Relaxed crystal structures

Na3FeO4 (Fmm2), relaxed in r2SCAN+U:
{"group": "Fmm2", "cell": {"a": 6.714, "b": 8.926, "c": 6.672}, "sites": [["Na", "4a", 0, 0, 0], ["Na", "8b", 0.25, 0.25, 0.2289], ["Fe", "4a", 0, 0, 0.5451], ["O", "8c", 0, 0.1855, 0.4607], ["O", "8d", 0.2014, 0, 0.7017]]}

Na3VO4 (Fmm2), no spin, relaxed in r2SCAN+U:
{"group": "Fmm2", "cell": {"a": 7.294, "b": 8.877, "c": 6.429}, "sites": [["Na", "4a", 0, 0, 0], ["Na", "8b", 0.25, 0.25, 0.1914], ["V", "4a", 0, 0, 0.5137], ["O", "8c", 0, 0.1701, 0.3818], ["O", "8d", 0.1874, 0, 0.6734]]}

PbFeO3 (R3), relaxed in r2SCAN+U:
{"group": "R3", "cell": {"a": 5.492, "c": 14.163}, "sites": [["Pb", "3a", 0, 0, 0], ["Pb", "3a", 0, 0, 0.4779], ["Fe", "3a", 0, 0, 0.2146], ["Fe", "3a", 0, 0, 0.715], ["O", "9b", 0.3812, 0.0051, 0.9534], ["O", "9b", 0.9847, 0.5503, 0.45]]}

CaFeO3 (Imma), relaxed in r2SCAN+U:
{"group": "Imma", "cell": {"a": 5.317, "b": 7.501, "c": 5.377}, "sites": [["Ca", "4e", 0, 0.25, 0.5084], ["Fe", "4a", 0, 0, 0], ["O", "4e", 0, 0.25, 0.0754], ["O", "8g", 0.25, 0.959, 0.25]]}

CaFeO3 (Imma), relaxed in r2SCAN:
{"group": "Imma", "cell": {"a": 5.291, "b": 7.458, "c": 5.345}, "sites": [["Ca", "4e", 0, 0.25, 0.5071], ["Fe", "4a", 0, 0, 0], ["O", "4e", 0, 0.25, 0.0704], ["O", "8g", 0.25, 0.9622, 0.25]]}
